Relaxed structures from a DFT study of an O vacancy near the interface of amorphous HfO2 on amorphous SiO2

They can include metastable forms and reference structures, such as a clean host or a free molecule. Learned potentials proposed many of the starting structures, and made any amorphous part.

A periodic cell (Hf40O149Si35, charge -1, net moment 1 μB), relaxed in r2SCAN:
224
Lattice="11 0 0 0 11 0 0 0 24.3671" pbc="T T T"
O 7.072 3.695 0.049
Si 8.029 2.379 0.178
Hf 8.088 7.353 0.176
Hf 3.36 10.781 0.225
O 1.274 3.26 0.562
O 0.846 8.741 0.559
O 7.063 1.261 0.906
Hf 4.365 7.614 0.912
O 9.347 2.796 1.066
O 1.662 0.302 1.242
Hf 10.627 4.614 1.153
O 6.283 8.012 1.216
O 8.767 5.792 1.445
O 9.081 8.72 1.403
Hf 10.861 10.396 1.368
Hf 7.302 10.099 1.481
O 4.016 0.914 1.863
O 3.508 9.31 1.861
O 9.061 0.149 1.975
Hf 2.27 2.121 2.094
O 0.682 5.878 2.263
O 4.2 3.392 2.515
O 3.467 6.713 2.47
Hf 5.691 1.968 2.696
O 0.205 1.445 2.931
O 7.404 3.041 2.938
O 5.877 10.826 2.919
O 0.247 9.164 3.014
Hf 9.267 1.901 3.108
O 9.854 4.111 3.232
Hf 7.953 4.984 3.208
Hf 1.648 7.608 3.236
O 7.561 9.139 3.286
O 1.598 3.496 3.416
Hf 9.389 8.342 3.446
Hf 3.768 10.466 3.51
O 6.011 5.526 3.59
Hf 4.046 5.096 3.677
O 2.57 1.005 3.923
O 8.17 0.629 4.322
Hf 0.43 5.002 4.321
O 8.368 6.688 4.36
O 10.945 7.105 4.405
O 2.812 8.772 4.454
O 5.367 1.729 4.625
O 2.25 5.989 4.612
Hf 6.73 10.106 4.847
Hf 1.117 1.983 4.98
O 9.99 2.301 5.189
O 4.735 10.202 5.231
O 3.932 3.914 5.341
O 7.649 4.404 5.428
O 9.235 9.133 5.354
O 6.221 8.222 5.519
Hf 6.602 6.246 5.64
O 4.543 6.334 5.556
O 0.312 0.137 5.654
O 1.313 3.859 5.841
O 10.17 5.251 6.025
Hf 9.172 0.312 6.056
Hf 4.166 8.383 6.119
Hf 9.831 7.276 6.183
Hf 4.473 2.216 6.335
O 2.462 1.638 6.606
Hf 9.071 3.589 6.565
Hf 2.759 5.173 6.574
O 8.286 1.777 7.108
O 8.058 6.745 7.073
O 0.451 8.05 7.123
Hf 0.818 10.087 7.215
O 2.779 9.731 7.34
O 3.158 7.043 7.435
O 4.949 0.549 7.514
O 5.914 2.917 7.623
O 9.78 10.348 7.772
O 5.091 8.76 7.91
O 10.993 3.036 8.011
O 3.424 3.704 7.953
O 1.253 5.519 8.038
O 5.805 5.777 8.135
Hf 6.765 1.039 8.275
Hf 1.839 2.257 8.463
O 8.782 4.217 8.496
O 0.899 0.468 8.688
Hf 1.675 7.428 8.778
Hf 4.022 10.342 8.921
Hf 7.785 6.025 8.956
Hf 5.099 4.039 9.246
Hf 10.822 4.63 9.221
O 9.774 6.478 9.298
Hf 4.91 7.378 9.341
O 3.349 1.286 9.476
O 0.42 8.946 9.587
O 6.111 10.461 9.596
O 8.454 1.162 9.66
O 3.187 8.5 9.665
Hf 10.1 10.814 9.727
O 6.949 7.606 9.819
O 3.783 5.804 9.932
O 5.971 2.216 10.073
O 6.873 4.64 10.227
O 1.395 3.55 10.266
O 1.078 6.296 10.506
Hf 7.99 2.944 10.591
O 9.068 9.281 10.657
O 9.854 3.721 10.909
Hf 10.418 7.681 10.896
O 3.987 3.651 11.024
Hf 7.063 9.366 10.982
O 10.844 0.905 11.155
O 5.133 8.335 11.301
O 3.896 10.591 11.255
Hf 4.208 1.674 11.367
Hf 2.586 5.082 11.439
Hf 0.292 2.624 11.874
O 8.999 6.651 11.946
Si 4.185 9.316 12.198
O 7.343 10.895 12.177
O 2.381 1.882 12.327
O 7.848 2.45 12.455
O 0.355 7.961 12.586
O 5.423 1.568 12.907
Si 6.99 1.199 13.048
O 1.043 4.368 12.96
O 3.483 5.925 13.001
O 7.271 8.229 12.999
O 2.931 8.709 13.018
Si 8.411 7.088 13.356
O 5.21 9.758 13.415
Si 1.859 1.445 13.829
O 0.338 1.945 13.775
O 1.97 10.874 14.022
Si 0.066 7.648 14.13
O 7.724 5.898 14.206
Si 6.164 8.691 14.153
O 9.656 4.177 14.256
O 9.465 7.842 14.342
Si 0.253 4.589 14.402
Si 4.324 6.059 14.361
O 5.361 7.327 14.416
Si 2.319 9.366 14.381
O 7.422 0.934 14.588
O 5.08 4.633 14.595
O 0.429 6.172 14.635
O 2.816 2.184 14.883
O 0.996 8.662 14.968
Si 8.425 4.776 15.149
O 7.036 9.402 15.32
O 3.419 9.328 15.567
O 7.238 3.825 15.749
O 3.473 6.303 15.742
O 0.726 3.917 15.795
Si 7.661 10.872 15.756
Si 5.62 3.931 15.958
O 4.962 2.476 16.271
O 9.215 10.926 16.251
Si 3.41 2.027 16.372
O 9.174 5.441 16.417
O 0.317 1.468 16.834
O 3.112 0.543 16.912
Si 3.378 9.97 17.046
O 6.85 0.306 17.078
Si 0.907 2.983 17.093
O 5.087 4.847 17.209
Si 4.216 6.229 17.188
Si 10.022 0.684 17.445
O 2.51 2.956 17.355
O 5.332 7.38 17.428
O 4.784 9.862 17.751
Si 8.961 5.74 17.98
O 2.376 9.114 17.98
O 9.164 1.84 18.227
O 7.642 6.585 18.177
Si 6.188 10.401 18.218
O 3.113 6.514 18.34
O 0.172 3.509 18.446
O 10.221 6.575 18.523
Si 6.46 7.546 18.579
O 7.036 9.061 18.56
O 10.408 10.611 18.6
O 8.727 4.369 18.793
Si 2.62 7.908 19.047
Si 9.709 3.129 19.06
O 5.991 0.292 19.528
O 1.24 7.625 19.768
Si 10.698 7.249 19.906
O 5.92 7.12 20.048
Si 9.926 10.229 20.108
O 3.678 8.402 20.186
O 9.893 8.62 20.233
O 8.448 10.797 20.416
Si 7.051 0.543 20.703
O 9.718 2.878 20.671
O 7.242 2.131 20.8
O 10.504 6.18 21.108
Si 4.753 7.573 21.083
O 10.941 10.913 21.169
Si 8.405 2.88 21.634
O 3.962 6.301 21.691
O 7.866 4.354 21.997
O 6.388 10.997 22.055
O 5.454 8.524 22.211
Si 0.463 0.341 22.636
O 1.022 1.88 22.594
O 5.25 4.253 22.635
O 1.071 7.515 22.623
Si 10.709 6.573 22.676
O 2.642 4.119 22.763
Si 3.917 5.157 22.863
O 1.764 10.289 22.939
O 8.591 2.062 23.034
Si 6.184 9.735 23.014
Si 6.734 4.654 23.136
O 9.468 7.44 23.169
Si 2.028 2.801 23.503
O 6.814 6.185 23.548
Si 1.635 8.691 23.545
O 10.846 5.312 23.683
O 10.471 0.029 23.84
O 3.231 8.623 23.838
O 7.552 9.337 23.78
O 3.176 1.783 24.027
O 3.973 5.934 24.269
O 5.311 10.262 24.288

A periodic cell (Hf40O149Si35, charge +2), relaxed in HSE06:
224
Lattice="11 0 0 0 11 0 0 0 24.3671" pbc="T T T"
O 7.049 3.647 0.093
Hf 8.022 7.314 0.143
Si 8.025 2.348 0.179
Hf 3.336 10.752 0.215
O 1.218 3.283 0.575
O 0.891 8.766 0.707
Hf 4.327 7.58 0.85
O 7.069 1.227 0.918
O 9.319 2.752 1.125
O 6.229 8.017 1.148
Hf 10.605 4.583 1.155
O 1.701 0.314 1.346
O 9.033 8.673 1.392
Hf 7.258 10.055 1.376
Hf 10.872 10.46 1.501
O 8.721 5.832 1.57
O 4.064 0.897 1.849
O 3.527 9.309 1.84
Hf 2.369 2.167 2.02
O 8.965 0.065 2.085
O 0.643 5.83 2.313
O 4.163 3.403 2.512
O 3.443 6.713 2.46
Hf 5.665 1.957 2.68
O 5.894 10.772 2.902
O 7.372 2.998 3.014
O 0.053 1.185 3.052
Hf 9.19 1.826 3.129
O 0.153 9.099 3.073
Hf 1.619 7.6 3.214
O 7.447 8.958 3.188
O 9.809 4.054 3.274
Hf 7.928 4.942 3.256
O 1.432 3.368 3.375
Hf 9.316 8.228 3.371
Hf 3.742 10.457 3.469
Hf 4.05 5.133 3.673
O 6.018 5.506 3.665
O 2.575 1.029 3.877
Hf 0.385 4.923 4.333
O 8.36 6.638 4.409
O 10.883 7.057 4.407
O 2.777 8.753 4.422
O 8.077 0.516 4.501
O 5.297 1.707 4.587
O 2.187 5.951 4.568
Hf 6.736 9.967 4.653
Hf 1.152 1.907 4.97
O 4.77 10.126 5.138
O 9.987 2.205 5.238
O 3.934 3.919 5.325
O 9.098 9.145 5.306
O 7.639 4.373 5.514
O 4.491 6.331 5.535
O 6.217 8.17 5.543
Hf 6.558 6.195 5.737
O 0.397 0.085 5.805
O 1.304 3.825 5.795
Hf 9.396 0.235 6.006
O 10.145 5.19 6.056
Hf 4.143 8.385 6.104
Hf 9.827 7.19 6.199
Hf 4.492 2.221 6.33
O 2.507 1.659 6.604
Hf 9.032 3.484 6.643
Hf 2.761 5.156 6.557
O 8.19 1.566 7.051
O 8.065 6.774 7.084
O 0.453 7.978 7.096
O 2.805 9.784 7.311
O 5.14 0.53 7.427
O 3.155 7.032 7.407
Hf 0.838 9.979 7.432
O 5.887 2.993 7.657
O 9.709 10.348 7.771
O 3.421 3.733 7.942
O 5.108 8.781 7.882
O 10.954 3.016 7.989
O 1.268 5.467 8.013
O 5.834 5.822 8.086
Hf 6.706 1.25 8.483
Hf 1.845 2.272 8.475
O 8.739 4.203 8.523
O 0.849 0.511 8.755
Hf 1.726 7.34 8.803
Hf 4.088 10.352 8.893
Hf 7.811 6.082 8.983
Hf 10.824 4.615 9.22
O 9.816 6.484 9.23
Hf 5.063 4.127 9.268
Hf 4.932 7.413 9.339
O 3.423 1.305 9.405
O 0.486 8.925 9.457
O 3.216 8.53 9.61
O 6.155 10.539 9.598
O 8.473 1.359 9.695
O 6.971 7.687 9.763
Hf 10.01 10.989 9.759
O 3.775 5.845 9.91
O 5.996 2.332 10.103
O 1.379 3.517 10.237
O 6.837 4.76 10.259
O 1.078 6.269 10.492
O 9.099 9.357 10.601
Hf 7.986 3.115 10.711
Hf 10.429 7.737 10.842
O 9.875 3.785 10.938
O 3.962 3.675 11.008
Hf 7.088 9.393 11.025
O 10.808 0.916 11.229
O 3.912 10.612 11.213
O 5.147 8.38 11.252
Hf 4.162 1.687 11.397
Hf 2.584 5.101 11.496
O 8.97 6.718 11.819
Hf 0.296 2.646 11.925
O 7.411 10.973 12.12
Si 4.204 9.345 12.18
O 2.365 1.9 12.338
O 7.826 2.526 12.523
O 0.369 7.936 12.52
O 5.434 1.56 12.858
O 1.081 4.377 12.965
O 3.516 5.95 12.993
O 7.289 8.25 12.955
O 2.956 8.745 12.995
Si 7.007 1.221 13.058
Si 8.421 7.083 13.277
O 5.269 9.773 13.358
O 0.35 1.978 13.802
Si 1.862 1.458 13.865
O 1.969 10.888 13.976
O 7.751 5.871 14.089
Si 0.088 7.646 14.079
Si 6.196 8.703 14.14
O 9.485 7.817 14.249
O 9.692 4.206 14.251
Si 0.283 4.604 14.432
Si 4.357 6.076 14.368
O 5.393 7.344 14.381
Si 2.324 9.39 14.363
O 7.438 0.913 14.575
O 5.094 4.646 14.582
O 0.479 6.188 14.602
O 2.838 2.185 14.891
O 0.986 8.688 14.899
Si 8.434 4.804 15.119
O 7.085 9.398 15.286
O 3.404 9.357 15.552
O 7.251 3.856 15.715
O 3.51 6.334 15.733
O 0.743 3.934 15.818
Si 7.69 10.867 15.76
Si 5.634 3.943 15.951
O 4.978 2.489 16.255
O 9.232 10.933 16.274
Si 3.431 2.036 16.391
O 9.144 5.525 16.372
O 0.326 1.481 16.848
O 3.125 0.553 16.917
O 6.839 0.288 17.049
Si 3.369 9.978 17.047
Si 0.923 2.989 17.12
O 5.094 4.85 17.195
Si 4.233 6.235 17.192
O 2.526 2.964 17.361
O 5.357 7.366 17.444
Si 10.04 0.696 17.471
O 4.78 9.843 17.727
Si 8.975 5.767 17.956
O 2.373 9.115 17.976
O 9.171 1.847 18.237
O 7.681 6.624 18.217
Si 6.173 10.401 18.199
O 3.114 6.52 18.323
O 0.186 3.508 18.469
O 10.254 6.564 18.513
Si 6.473 7.553 18.598
O 7.017 9.077 18.584
O 10.431 10.644 18.646
O 8.739 4.377 18.729
Si 2.618 7.906 19.037
Si 9.709 3.146 19.051
O 5.977 0.331 19.48
O 1.252 7.621 19.786
Si 10.71 7.247 19.893
O 5.932 7.116 20.064
Si 9.905 10.22 20.124
O 3.676 8.378 20.186
O 9.899 8.612 20.224
O 8.423 10.784 20.402
Si 7.025 0.528 20.668
O 9.678 2.916 20.669
O 7.214 2.106 20.846
O 10.517 6.182 21.111
Si 4.737 7.531 21.067
O 10.854 10.876 21.273
Si 8.381 2.874 21.636
O 3.96 6.246 21.67
O 7.809 4.327 22.038
O 6.337 10.933 21.991
O 5.401 8.449 22.256
O 0.979 1.857 22.639
Si 0.392 0.331 22.71
O 5.189 4.183 22.694
Si 10.639 6.573 22.673
O 0.979 7.53 22.732
O 2.581 4.101 22.752
Si 3.872 5.122 22.843
Si 6.138 9.7 22.966
O 1.701 10.291 23.034
O 8.61 2.069 23.051
O 9.367 7.411 23.127
Si 6.674 4.586 23.169
Si 1.966 2.809 23.507
O 6.739 6.103 23.63
Si 1.573 8.694 23.629
O 10.738 5.331 23.731
O 7.513 9.314 23.748
O 3.184 8.628 23.845
O 10.461 0.053 23.978
O 3.099 1.833 24.153
O 5.29 10.276 24.249
O 3.889 5.906 24.25

A periodic cell (Hf40O149Si35, charge +1, net moment 1 μB), relaxed in HSE06:
224
Lattice="11 0 0 0 11 0 0 0 24.3671" pbc="T T T"
O 7.054 3.688 0.071
Hf 8.055 7.352 0.139
Si 8.014 2.378 0.173
Hf 3.343 10.756 0.228
O 1.21 3.267 0.575
O 0.832 8.733 0.565
O 7.054 1.262 0.917
Hf 4.351 7.596 0.888
O 9.32 2.804 1.084
Hf 10.619 4.616 1.145
O 6.26 8.021 1.187
O 1.666 0.25 1.299
O 9.065 8.714 1.386
Hf 7.282 10.09 1.432
Hf 10.845 10.376 1.373
O 8.743 5.853 1.536
O 4.014 0.895 1.882
O 3.51 9.295 1.863
O 9.03 0.127 1.98
Hf 2.251 2.09 2.069
O 0.675 5.841 2.305
O 4.178 3.391 2.527
O 3.462 6.706 2.475
Hf 5.667 1.964 2.69
O 5.887 10.802 2.913
O 0.166 1.366 2.952
O 7.392 3.01 2.984
O 0.209 9.083 3.001
Hf 9.249 1.864 3.089
O 9.834 4.093 3.241
Hf 7.931 4.952 3.227
Hf 1.654 7.597 3.242
O 7.538 9.068 3.241
O 1.522 3.423 3.427
Hf 9.354 8.239 3.383
Hf 3.761 10.457 3.496
O 6.014 5.502 3.647
Hf 4.042 5.094 3.672
O 2.558 0.99 3.924
Hf 0.403 4.94 4.34
O 8.165 0.568 4.354
O 8.364 6.646 4.368
O 10.922 7.059 4.41
O 2.799 8.753 4.451
O 5.332 1.712 4.612
O 2.208 5.96 4.592
Hf 6.746 10.04 4.756
Hf 1.139 1.933 5.001
O 9.995 2.26 5.21
O 4.764 10.155 5.186
O 3.934 3.918 5.344
O 9.251 9.082 5.29
O 7.651 4.394 5.477
O 6.222 8.185 5.52
O 4.511 6.328 5.556
Hf 6.572 6.215 5.697
O 0.33 0.114 5.75
O 1.306 3.846 5.83
Hf 9.261 0.269 6.019
O 10.161 5.222 6.039
Hf 4.159 8.384 6.117
Hf 9.84 7.237 6.199
Hf 4.486 2.219 6.337
O 2.488 1.654 6.62
Hf 9.054 3.535 6.609
Hf 2.772 5.166 6.577
O 8.208 1.674 7.059
O 8.071 6.769 7.071
O 0.46 8.009 7.112
O 2.782 9.759 7.334
Hf 0.809 10.035 7.343
O 3.174 7.037 7.436
O 5.062 0.547 7.473
O 5.89 2.975 7.646
O 9.724 10.357 7.78
O 5.103 8.786 7.896
O 10.98 3.036 8.008
O 3.422 3.729 7.957
O 1.269 5.505 8.021
O 5.835 5.812 8.105
Hf 6.719 1.197 8.434
Hf 1.845 2.274 8.487
O 8.767 4.221 8.511
O 0.868 0.503 8.727
Hf 1.706 7.397 8.789
Hf 4.058 10.35 8.907
Hf 7.808 6.069 8.968
Hf 10.835 4.637 9.222
O 9.81 6.496 9.246
Hf 5.086 4.104 9.267
Hf 4.928 7.405 9.339
O 3.396 1.301 9.443
O 0.454 8.957 9.5
O 3.21 8.522 9.638
O 6.138 10.518 9.604
O 8.475 1.296 9.679
Hf 10.051 10.925 9.748
O 6.965 7.663 9.78
O 3.807 5.827 9.932
O 6.004 2.29 10.076
O 6.863 4.718 10.245
O 1.394 3.546 10.257
O 1.091 6.295 10.49
O 9.089 9.335 10.628
Hf 8.007 3.06 10.668
O 9.878 3.778 10.93
Hf 10.429 7.728 10.86
O 3.981 3.664 11.018
Hf 7.079 9.387 11.011
O 10.825 0.933 11.195
O 3.904 10.605 11.233
O 5.145 8.368 11.269
Hf 4.171 1.682 11.395
Hf 2.598 5.103 11.475
Hf 0.3 2.651 11.913
O 8.981 6.7 11.851
O 7.396 10.945 12.144
Si 4.198 9.334 12.188
O 2.372 1.897 12.343
O 7.846 2.5 12.496
O 0.364 7.939 12.545
O 5.441 1.567 12.865
O 1.076 4.381 12.97
O 3.514 5.942 13.001
O 7.284 8.241 12.965
O 2.947 8.736 13.005
Si 7.01 1.216 13.052
Si 8.418 7.081 13.294
O 5.25 9.766 13.378
O 0.347 1.978 13.797
Si 1.856 1.453 13.859
O 1.949 10.881 13.982
O 7.743 5.87 14.109
Si 0.079 7.644 14.098
Si 6.191 8.699 14.142
O 9.688 4.199 14.263
O 9.476 7.816 14.276
Si 0.281 4.601 14.429
Si 4.355 6.072 14.37
O 5.391 7.339 14.399
Si 2.313 9.384 14.367
O 7.428 0.928 14.58
O 5.095 4.642 14.59
O 0.466 6.184 14.622
O 2.834 2.166 14.897
O 0.984 8.679 14.923
Si 8.431 4.798 15.124
O 7.079 9.405 15.288
O 3.4 9.361 15.553
O 7.251 3.846 15.723
O 3.512 6.325 15.743
O 0.746 3.933 15.819
Si 7.691 10.871 15.751
Si 5.635 3.936 15.953
O 9.242 10.941 16.239
O 4.98 2.48 16.256
Si 3.434 2.028 16.391
O 9.133 5.521 16.381
O 0.339 1.477 16.836
O 3.137 0.551 16.938
Si 3.383 9.975 17.046
O 6.871 0.284 17.065
Si 0.931 2.985 17.113
O 5.097 4.839 17.203
Si 4.241 6.226 17.197
Si 10.046 0.691 17.443
O 2.533 2.963 17.36
O 5.369 7.354 17.448
O 4.805 9.836 17.706
Si 8.975 5.754 17.964
O 2.393 9.114 17.981
O 9.187 1.838 18.225
Si 6.193 10.387 18.201
O 3.13 6.517 18.334
O 7.676 6.594 18.254
O 0.2 3.495 18.469
O 10.252 6.562 18.504
Si 6.476 7.542 18.611
O 7.034 9.06 18.581
O 10.424 10.618 18.6
O 8.753 4.361 18.733
Si 2.628 7.904 19.042
Si 9.723 3.13 19.051
O 5.988 0.298 19.495
O 1.252 7.613 19.765
Si 10.71 7.246 19.884
O 5.924 7.123 20.076
Si 9.926 10.224 20.095
O 3.673 8.388 20.196
O 9.908 8.617 20.213
O 8.449 10.791 20.403
Si 7.044 0.525 20.673
O 9.691 2.896 20.667
O 7.225 2.108 20.815
O 10.501 6.186 21.099
Si 4.739 7.553 21.086
O 10.921 10.899 21.188
Si 8.383 2.872 21.626
O 3.953 6.276 21.694
O 7.828 4.335 22.007
O 6.368 10.954 22.011
O 5.417 8.484 22.251
Si 0.451 0.337 22.638
O 1.021 1.87 22.603
O 1.044 7.518 22.634
O 5.217 4.223 22.665
Si 10.678 6.59 22.658
O 2.612 4.11 22.787
Si 3.893 5.142 22.863
O 8.583 2.071 23.042
Si 6.154 9.722 22.989
O 1.754 10.291 22.961
Si 6.702 4.625 23.143
O 9.431 7.449 23.143
Si 1.986 2.807 23.521
Si 1.612 8.689 23.546
O 6.791 6.148 23.578
O 10.786 5.351 23.71
O 7.524 9.334 23.771
O 10.482 0.041 23.868
O 3.206 8.626 23.854
O 3.101 1.808 24.149
O 3.943 5.921 24.27
O 5.298 10.281 24.268

A periodic cell (Hf40O149Si35), relaxed in HSE06:
224
Lattice="11 0 0 0 11 0 0 0 24.3671" pbc="T T T"
O 7.055 3.711 0.063
Si 8.009 2.396 0.181
Hf 8.061 7.375 0.152
Hf 3.352 10.781 0.224
O 1.225 3.282 0.563
O 0.828 8.766 0.561
O 7.042 1.286 0.921
Hf 4.354 7.619 0.901
O 9.321 2.827 1.073
Hf 10.62 4.632 1.15
O 6.265 8.032 1.211
O 1.677 0.281 1.272
O 9.052 8.731 1.403
Hf 10.854 10.421 1.387
O 8.745 5.859 1.512
Hf 7.287 10.11 1.477
O 4.017 0.918 1.871
O 3.511 9.316 1.863
O 9.032 0.16 1.958
Hf 2.256 2.112 2.069
O 0.686 5.862 2.295
O 4.176 3.408 2.528
O 3.463 6.724 2.475
Hf 5.672 1.978 2.695
O 0.171 1.371 2.908
O 5.875 10.832 2.925
O 7.392 3.038 2.968
O 0.218 9.116 2.994
Hf 9.254 1.89 3.096
O 9.836 4.131 3.22
Hf 7.929 4.979 3.219
Hf 1.648 7.621 3.24
O 7.563 9.149 3.294
O 1.513 3.441 3.413
Hf 9.352 8.284 3.406
Hf 3.771 10.477 3.499
O 6.011 5.528 3.637
Hf 4.042 5.111 3.679
O 2.56 1.01 3.91
O 8.183 0.618 4.33
Hf 0.41 4.964 4.335
O 8.363 6.676 4.35
O 10.934 7.084 4.403
O 2.795 8.77 4.448
O 5.335 1.718 4.617
O 2.214 5.975 4.593
Hf 6.72 10.101 4.848
Hf 1.127 1.946 4.991
O 10.013 2.331 5.164
O 4.728 10.184 5.219
O 3.929 3.921 5.339
O 9.297 9.082 5.307
O 7.664 4.428 5.446
O 6.207 8.206 5.519
O 4.512 6.331 5.558
O 0.308 0.136 5.678
Hf 6.574 6.241 5.693
O 1.31 3.865 5.822
O 10.188 5.267 6.026
Hf 9.174 0.305 6.06
Hf 4.148 8.389 6.129
Hf 9.843 7.277 6.204
Hf 4.47 2.215 6.338
O 2.458 1.645 6.611
Hf 9.088 3.587 6.572
Hf 2.772 5.162 6.585
O 8.301 1.778 7.097
O 8.078 6.774 7.07
O 0.465 8.031 7.122
Hf 0.81 10.072 7.239
O 2.773 9.718 7.348
O 3.176 7.027 7.447
O 4.95 0.552 7.513
O 5.915 2.913 7.612
O 9.777 10.329 7.769
O 3.433 3.698 7.943
O 5.089 8.762 7.904
O 0.011 3.046 8.005
O 1.27 5.515 8.027
O 5.843 5.782 8.087
Hf 6.761 1.045 8.28
Hf 1.843 2.251 8.488
O 8.805 4.234 8.485
O 0.887 0.473 8.685
Hf 1.691 7.421 8.783
Hf 4.037 10.336 8.93
Hf 7.806 6.036 8.957
Hf 5.117 4.033 9.247
Hf 10.84 4.632 9.227
O 9.803 6.486 9.27
Hf 4.919 7.375 9.335
O 3.354 1.277 9.482
O 8.459 1.175 9.646
O 0.437 8.945 9.563
O 6.12 10.464 9.585
O 3.203 8.491 9.663
Hf 10.094 10.833 9.73
O 6.951 7.608 9.802
O 3.823 5.788 9.931
O 5.987 2.223 10.055
O 6.885 4.644 10.204
O 1.403 3.545 10.267
O 1.097 6.286 10.492
Hf 7.999 2.946 10.597
O 9.08 9.286 10.644
O 9.865 3.719 10.898
Hf 10.429 7.689 10.887
O 3.997 3.639 11.011
Hf 7.071 9.362 10.984
O 10.845 0.918 11.147
O 5.142 8.341 11.285
O 3.91 10.586 11.251
Hf 4.204 1.666 11.384
Hf 2.61 5.078 11.449
Hf 0.298 2.628 11.891
O 8.996 6.657 11.9
Si 4.198 9.312 12.198
O 7.362 10.895 12.156
O 2.386 1.886 12.341
O 7.866 2.442 12.449
O 0.369 7.925 12.572
O 5.448 1.56 12.89
Si 7.012 1.189 13.041
O 1.052 4.365 12.967
O 3.508 5.915 13.002
O 7.283 8.219 12.976
O 2.944 8.714 13.017
Si 8.418 7.069 13.323
O 5.232 9.745 13.403
Si 1.859 1.44 13.843
O 0.343 1.946 13.78
O 1.956 10.868 13.996
Si 0.076 7.631 14.119
Si 6.187 8.68 14.142
O 7.735 5.873 14.157
O 9.671 4.181 14.276
O 9.474 7.814 14.305
Si 0.267 4.585 14.419
Si 4.347 6.055 14.366
O 5.384 7.321 14.406
Si 2.314 9.369 14.374
O 7.452 0.916 14.572
O 5.09 4.629 14.599
O 0.45 6.166 14.639
O 2.819 2.159 14.9
O 0.99 8.662 14.945
Si 8.426 4.784 15.145
O 7.071 9.39 15.294
O 3.4 9.347 15.566
O 7.244 3.832 15.745
O 3.504 6.311 15.743
Si 7.682 10.859 15.745
O 0.735 3.914 15.811
Si 5.627 3.928 15.963
O 4.966 2.476 16.27
O 9.226 10.924 16.259
Si 3.419 2.022 16.39
O 9.14 5.492 16.406
O 0.323 1.468 16.84
O 3.128 0.545 16.941
O 6.844 0.284 17.049
Si 0.917 2.977 17.108
Si 3.375 9.97 17.053
O 5.093 4.838 17.212
Si 4.238 6.226 17.193
O 2.518 2.953 17.363
O 5.366 7.356 17.439
Si 10.033 0.685 17.451
O 4.788 9.836 17.737
Si 8.969 5.747 17.981
O 2.378 9.114 17.987
O 9.174 1.835 18.232
Si 6.187 10.391 18.198
O 3.133 6.522 18.336
O 7.667 6.59 18.251
O 0.185 3.492 18.465
O 10.24 6.564 18.522
Si 6.472 7.548 18.602
O 7.037 9.064 18.563
O 10.422 10.62 18.61
O 8.743 4.36 18.761
Si 2.626 7.906 19.047
Si 9.715 3.125 19.06
O 5.999 0.301 19.494
O 1.252 7.604 19.767
Si 10.708 7.248 19.898
O 5.92 7.142 20.069
Si 9.93 10.231 20.108
O 3.67 8.401 20.196
O 9.915 8.624 20.224
O 8.45 10.791 20.412
Si 7.048 0.531 20.679
O 9.694 2.89 20.675
O 7.229 2.116 20.808
O 10.501 6.194 21.114
Si 4.741 7.574 21.089
O 10.927 10.915 21.188
Si 8.382 2.879 21.633
O 3.956 6.297 21.692
O 7.832 4.347 21.999
O 6.369 10.969 22.016
O 5.425 8.507 22.244
Si 0.46 0.356 22.64
O 1.03 1.89 22.59
O 1.048 7.539 22.635
O 5.225 4.25 22.655
Si 10.684 6.608 22.672
O 2.621 4.132 22.779
Si 3.901 5.164 22.865
O 1.762 10.308 22.949
O 8.569 2.077 23.044
Si 6.163 9.737 23.002
Si 6.711 4.65 23.139
O 9.439 7.471 23.152
Si 1.999 2.824 23.512
O 6.802 6.176 23.563
Si 1.614 8.713 23.55
O 10.796 5.366 23.711
O 7.527 9.349 23.783
O 10.491 0.066 23.865
O 3.208 8.641 23.855
O 3.125 1.823 24.112
O 3.954 5.944 24.268
O 5.298 10.289 24.271
